Relaxed structures: P63/mmc InSe(0001) on R3m Sb2TeSe2(0001)

1 cell of InSe(0001) on 1 of Sb2TeSe2(0001), with [1-210] along [1-210]; the film is strained by +2.2% and +2.2% in the plane and −1.3% along its normal. The learned potential PET-MAD placed the film on the substrate, for up to three pairs of terminations. DFT then relaxed up to 6 Å on each side of the interface, with the rest of the substrate held and the rest of the film rigid, and the same atoms of each slab alone.

The strained slab of P63/mmc InSe(0001) alone (6 In and 6 Se atoms), relaxed in r2SCAN+rVV10:
12
Lattice="4.1135 0 0 -2.0567 3.5624 0 0 0 35.84" pbc="T T F"
Se 0.011 2.377 6.954
In 0.012 0.001 8.176
In 0.002 0.007 10.974
Se 0.003 2.381 12.189
Se 0 0.006 15.312
In 0 2.381 16.531
In 0.001 2.381 19.327
Se 0.001 0.006 20.549
Se 0.003 2.383 23.645
In 0.003 0.008 24.864
In -0.002 0.019 27.666
Se 0 2.393 28.886
